Relaxed surfaces of LaFeSi (P4/nmm)

Miller indices refer to the conventional cell with roughly a = 4.1 Å, c = 7.2 Å. A slab's termination, or an adsorbate's site, needn't be the most stable one. Unless it was free, the lattice is the bulk crystal's, which may come from another functional.

A (001) slab (4 Fe, 4 La and 4 Si atoms), relaxed in RPBE:
12
Lattice="5.8257 0 0 0 5.8258 0 0 0 20.116" pbc="T T F"
La 1.456 0 7.854
La 4.369 2.913 7.854
Si 4.369 0 8.938
Si 1.456 2.913 8.938
Fe 0 1.456 10.058
Fe 2.913 1.456 10.058
Fe 0 4.369 10.058
Fe 2.913 4.369 10.058
Si 1.456 0 11.178
Si 4.369 2.913 11.178
La 4.369 0 12.261
La 1.456 2.913 12.261

A (001) slab with CH3 added as an adsorbate (1 C, 4 Fe, 3 H, 4 La and 4 Si atoms), relaxed in RPBE with the first 8 atoms held:
16
Lattice="5.8257 0 0 0 5.8257 0 0 0 20.116" pbc="T T F"
La 1.456 0 6.604
La 4.369 2.913 6.604
Si 4.369 0 7.688
Si 1.456 2.913 7.688
Fe 0 1.456 8.808
Fe 2.913 1.456 8.808
Fe 0 4.369 8.808
Fe 2.913 4.369 8.808
Si 1.48 0.025 9.885
Si 4.345 2.889 9.885
La 1.349 3.021 11.118
La 4.473 5.722 11.137
C 5.765 4.43 13.202
H 4.745 4.193 13.577
H 0.177 5.45 13.577
H 0.594 3.775 13.814

A (001) slab with CH3 added as an adsorbate (1 C, 4 Fe, 3 H, 4 La and 4 Si atoms), relaxed in RPBE with the first 8 atoms held:
16
Lattice="5.8257 0 0 0 5.8258 0 0 0 20.116" pbc="T T F"
La 1.456 0 6.604
La 4.369 2.913 6.604
Si 4.369 0 7.688
Si 1.456 2.913 7.688
Fe 0 1.456 8.808
Fe 2.913 1.456 8.808
Fe 0 4.369 8.808
Fe 2.913 4.369 8.808
Si 1.452 0.001 9.89
Si 4.365 2.914 9.939
La 4.371 0 10.971
La 1.457 2.912 10.966
C 1.521 5.806 12.13
H 2.172 4.983 12.52
H 2.002 0.873 12.593
H 0.585 5.675 12.71

A (001) slab with CH3 added as an adsorbate (1 C, 4 Fe, 3 H, 4 La and 4 Si atoms), relaxed in RPBE with the first 8 atoms held:
16
Lattice="5.8257 0 0 0 5.8258 0 0 0 20.116" pbc="T T F"
La 1.456 0 6.604
La 4.369 2.913 6.604
Si 4.369 0 7.688
Si 1.456 2.913 7.688
Fe 0 1.456 8.808
Fe 2.913 1.456 8.808
Fe 0 4.369 8.808
Fe 2.913 4.369 8.808
Si 1.443 0 9.807
Si 4.391 2.913 9.955
La 4.274 0 11.142
La 1.526 2.913 11.059
C 2.364 0 13.121
H 1.731 0.872 13.388
H 1.731 4.954 13.388
H 3.169 0 13.893
